Relaxed structures from a DFT study of SiH3SiH2SiH2 adsorbed on Si-terminated ZrSi2(021) (axes c < a < b)

They can include metastable forms and reference structures, such as a clean host or a free molecule. Learned potentials proposed many of the starting structures, and made any amorphous part.

A slab (H7Si39Zr18), relaxed in rev-vdW-DF2 with the first 30 atoms held:
64
Lattice="9.9472 0 0 -3.7619 9.2084 0 0 0 27.5" pbc="T T F"
Si 2.498 0.55 6
Si 4.559 3.619 6
Si 6.621 6.689 6
Si 7.399 1.712 6.352
Si -0.487 4.781 6.352
Si 1.575 7.851 6.352
Zr 9.669 0.187 7.045
Zr 1.783 3.256 7.045
Zr 3.845 6.326 7.045
Zr 4.782 1.242 7.301
Zr 6.844 4.311 7.301
Zr -1.041 7.381 7.301
Si -0.833 2.787 7.993
Si 1.229 5.856 7.993
Si 3.291 8.926 7.993
Si 2.007 0.879 8.345
Si 4.068 3.949 8.345
Si 6.13 7.018 8.345
Si 5.917 2.707 9.291
Si -1.969 5.777 9.291
Si 0.093 8.846 9.291
Si 8.756 0.8 9.642
Si 0.871 3.869 9.642
Si 2.932 6.939 9.642
Zr 3.141 2.345 10.335
Zr 5.202 5.414 10.335
Zr -2.683 8.484 10.335
Zr 6.14 0.33 10.591
Zr 8.202 3.4 10.591
Zr 0.316 6.469 10.591
Si 0.507 1.881 11.273
Si 2.566 4.954 11.278
Si 4.636 8.034 11.279
Si 5.431 3.028 11.638
Si -2.468 6.123 11.65
Si -0.413 9.18 11.656
Si 7.25 1.805 12.593
Si -0.634 4.891 12.579
Si 1.428 7.949 12.586
Si 2.247 2.905 13.019
Si 4.33 6.026 13.002
Si -3.556 9.071 13.014
Zr 4.587 1.358 13.632
Zr 6.656 4.461 13.605
Zr -1.262 7.52 13.64
Zr -0.387 2.492 13.857
Zr 1.663 5.568 13.875
Zr 3.735 8.625 13.932
Si 3.991 3.997 14.374
Si 6.001 7.104 14.485
Si 1.81 0.982 14.563
Si 7.02 2.002 14.924
Si -0.867 5.02 14.914
Si 1.155 8.121 14.913
H 3.548 8.585 16.023
H 1.856 5.607 16.054
Si 3.081 4.697 16.392
H 5.829 8.968 17.04
H 2.466 3.585 17.182
Si 4.512 8.285 17.172
H 5.95 5.429 17.498
Si 4.575 5.991 17.675
H 3.725 8.983 18.251
H 4.201 5.835 19.12

A slab (H7Si39Zr18), relaxed in rev-vdW-DF2 with the first 30 atoms held:
64
Lattice="9.9472 0 0 -3.7619 9.2084 0 0 0 27.5" pbc="T T F"
Si 2.498 0.55 6
Si 4.559 3.619 6
Si 6.621 6.689 6
Si 7.399 1.712 6.352
Si -0.487 4.781 6.352
Si 1.575 7.851 6.352
Zr 9.669 0.187 7.045
Zr 1.783 3.256 7.045
Zr 3.845 6.326 7.045
Zr 4.782 1.242 7.301
Zr 6.844 4.311 7.301
Zr -1.041 7.381 7.301
Si -0.833 2.787 7.993
Si 1.229 5.856 7.993
Si 3.291 8.926 7.993
Si 2.007 0.879 8.345
Si 4.068 3.949 8.345
Si 6.13 7.018 8.345
Si 5.917 2.707 9.291
Si -1.969 5.777 9.291
Si 0.093 8.846 9.291
Si 8.756 0.8 9.642
Si 0.871 3.869 9.642
Si 2.932 6.939 9.642
Zr 3.141 2.345 10.335
Zr 5.202 5.414 10.335
Zr -2.683 8.484 10.335
Zr 6.14 0.33 10.591
Zr 8.202 3.4 10.591
Zr 0.316 6.469 10.591
Si 0.507 1.885 11.271
Si 2.576 4.96 11.265
Si 4.633 8.019 11.267
Si 5.408 3.059 11.66
Si -2.483 6.13 11.677
Si -0.41 9.167 11.657
Si 7.238 1.822 12.58
Si -0.653 4.892 12.58
Si 1.41 7.957 12.589
Si 2.277 2.966 12.991
Si 4.323 5.991 12.983
Si -3.571 9.044 13.031
Zr 4.591 1.385 13.624
Zr 6.631 4.453 13.65
Zr -1.247 7.5 13.727
Zr -0.407 2.488 13.849
Zr 3.738 8.625 13.844
Zr 1.677 5.557 13.857
Si 1.928 0.981 14.385
Si 3.906 4.084 14.535
Si 5.895 7.085 14.537
Si 7.01 1.948 14.914
Si -0.832 5.001 14.912
Si 1.245 8.099 14.926
H -1.411 7.715 15.895
H -0.379 2.423 16.009
Si 0.946 1.684 16.377
H 1.743 2.727 17.095
H 7.463 6.005 17.317
Si -1.961 7.399 17.279
H 5.058 8.74 17.594
Si -3.463 9.129 17.793
H -0.733 7.499 18.133
H 0.503 0.334 19.22

A slab (H7Si39Zr18), relaxed in rev-vdW-DF2 with the first 30 atoms held:
64
Lattice="9.9472 0 0 -3.7619 9.2084 0 0 0 27.5" pbc="T T F"
Si 2.498 0.55 6
Si 4.559 3.619 6
Si 6.621 6.689 6
Si 7.399 1.712 6.352
Si -0.487 4.781 6.352
Si 1.575 7.851 6.352
Zr 9.669 0.187 7.045
Zr 1.783 3.256 7.045
Zr 3.845 6.326 7.045
Zr 4.782 1.242 7.301
Zr 6.844 4.311 7.301
Zr -1.041 7.381 7.301
Si -0.833 2.787 7.993
Si 1.229 5.856 7.993
Si 3.291 8.926 7.993
Si 2.007 0.879 8.345
Si 4.068 3.949 8.345
Si 6.13 7.018 8.345
Si 5.917 2.707 9.291
Si -1.969 5.777 9.291
Si 0.093 8.846 9.291
Si 8.756 0.8 9.642
Si 0.871 3.869 9.642
Si 2.932 6.939 9.642
Zr 3.141 2.345 10.335
Zr 5.202 5.414 10.335
Zr -2.683 8.484 10.335
Zr 6.14 0.33 10.591
Zr 8.202 3.4 10.591
Zr 0.316 6.469 10.591
Si 0.507 1.881 11.273
Si 2.566 4.954 11.278
Si 4.636 8.034 11.279
Si 5.431 3.029 11.638
Si -2.468 6.123 11.65
Si -0.412 9.18 11.656
Si 7.25 1.805 12.592
Si -0.634 4.892 12.579
Si 1.428 7.949 12.586
Si 2.247 2.905 13.019
Si 4.33 6.027 13.003
Si -3.556 9.072 13.013
Zr 4.587 1.357 13.632
Zr 6.657 4.461 13.606
Zr -1.262 7.521 13.639
Zr -0.387 2.492 13.857
Zr 1.664 5.568 13.875
Zr 3.736 8.626 13.931
Si 3.99 3.996 14.374
Si 6.003 7.107 14.484
Si 1.81 0.982 14.563
Si 7.021 2.002 14.924
Si -0.866 5.02 14.913
Si 1.156 8.121 14.912
H 3.549 8.584 16.022
H 1.858 5.607 16.055
Si 3.082 4.696 16.393
H 5.833 8.965 17.043
H 2.466 3.583 17.18
Si 4.513 8.288 17.174
H 5.947 5.43 17.51
Si 4.572 5.995 17.677
H 3.726 8.989 18.249
H 4.193 5.845 19.123

A slab (H7Si39Zr18), relaxed in rev-vdW-DF2 with the first 30 atoms held:
64
Lattice="9.9472 0 0 -3.7619 9.2084 0 0 0 27.5" pbc="T T F"
Si 2.498 0.55 6
Si 4.559 3.619 6
Si 6.621 6.689 6
Si 7.399 1.712 6.352
Si -0.487 4.781 6.352
Si 1.575 7.851 6.352
Zr 9.669 0.187 7.045
Zr 1.783 3.256 7.045
Zr 3.845 6.326 7.045
Zr 4.782 1.242 7.301
Zr 6.844 4.311 7.301
Zr -1.041 7.381 7.301
Si -0.833 2.787 7.993
Si 1.229 5.856 7.993
Si 3.291 8.926 7.993
Si 2.007 0.879 8.345
Si 4.068 3.949 8.345
Si 6.13 7.018 8.345
Si 5.917 2.707 9.291
Si -1.969 5.777 9.291
Si 0.093 8.846 9.291
Si 8.756 0.8 9.642
Si 0.871 3.869 9.642
Si 2.932 6.939 9.642
Zr 3.141 2.345 10.335
Zr 5.202 5.414 10.335
Zr -2.683 8.484 10.335
Zr 6.14 0.33 10.591
Zr 8.202 3.4 10.591
Zr 0.316 6.469 10.591
Si 0.514 1.894 11.28
Si 2.572 4.957 11.281
Si 4.629 8.023 11.273
Si -2.452 6.093 11.639
Si 5.411 3.048 11.657
Si -0.409 9.192 11.65
Si 7.246 1.817 12.585
Si -0.634 4.861 12.6
Si 1.421 7.958 12.58
Si 2.266 2.936 13.016
Si 4.312 5.99 13.041
Si -3.565 9.083 12.967
Zr 4.56 1.385 13.633
Zr 6.642 4.438 13.644
Zr -1.23 7.519 13.607
Zr -0.393 2.456 13.938
Zr 1.672 5.563 13.868
Zr 3.71 8.642 13.858
Si 6.082 7.118 14.416
Si 1.889 0.946 14.45
Si 3.875 4.063 14.564
Si 6.964 1.989 14.91
Si -0.864 5.038 14.936
Si 1.186 8.094 14.916
H -0.302 2.512 16.026
H 3.804 8.58 15.989
Si 5.319 8.276 16.286
Si -0.047 1.218 16.86
H 2.828 2.49 17.438
H 5.162 7.444 17.526
H 2.849 0.051 17.57
Si 2.069 1.285 17.888
H 8.853 1.563 17.904
H 1.876 1.351 19.372

A slab (H7Si39Zr18), relaxed in rev-vdW-DF2 with the first 30 atoms held:
64
Lattice="9.9472 0 0 -3.7619 9.2084 0 0 0 27.5" pbc="T T F"
Si 2.498 0.55 6
Si 4.559 3.619 6
Si 6.621 6.689 6
Si 7.399 1.712 6.352
Si -0.487 4.781 6.352
Si 1.575 7.851 6.352
Zr 9.669 0.187 7.045
Zr 1.783 3.256 7.045
Zr 3.845 6.326 7.045
Zr 4.782 1.242 7.301
Zr 6.844 4.311 7.301
Zr -1.041 7.381 7.301
Si -0.833 2.787 7.993
Si 1.229 5.856 7.993
Si 3.291 8.926 7.993
Si 2.007 0.879 8.345
Si 4.068 3.949 8.345
Si 6.13 7.018 8.345
Si 5.917 2.707 9.291
Si -1.969 5.777 9.291
Si 0.093 8.846 9.291
Si 8.756 0.8 9.642
Si 0.871 3.869 9.642
Si 2.932 6.939 9.642
Zr 3.141 2.345 10.335
Zr 5.202 5.414 10.335
Zr -2.683 8.484 10.335
Zr 6.14 0.33 10.591
Zr 8.202 3.4 10.591
Zr 0.316 6.469 10.591
Si 0.507 1.881 11.272
Si 2.571 4.958 11.268
Si 4.632 8.035 11.265
Si 5.397 3.045 11.669
Si -2.472 6.119 11.654
Si -0.402 9.185 11.665
Si 7.211 1.83 12.59
Si -0.641 4.888 12.585
Si 1.404 7.955 12.618
Si 2.231 2.934 12.954
Si 4.328 6.067 12.955
Si -3.617 9.026 12.985
Zr 6.62 4.474 13.636
Zr -1.253 7.504 13.647
Zr 4.562 1.397 13.74
Zr -0.415 2.492 13.811
Zr 1.682 5.527 13.931
Zr 3.725 8.642 13.863
Si 3.97 4.091 14.339
Si 1.833 0.984 14.407
Si 5.933 7.139 14.546
Si 7.053 1.969 14.936
Si -0.883 5.002 14.919
Si 1.199 8.082 14.962
H 4.487 1.651 15.853
H 1.723 5.436 15.973
Si 2.954 1.906 16.214
Si 2.573 4.246 16.625
H 5.691 4.549 17.295
H 2.876 1.091 17.476
H 4.471 6.629 17.632
H 1.483 4.063 17.673
Si 4.413 5.146 17.794
H 4.26 4.812 19.245
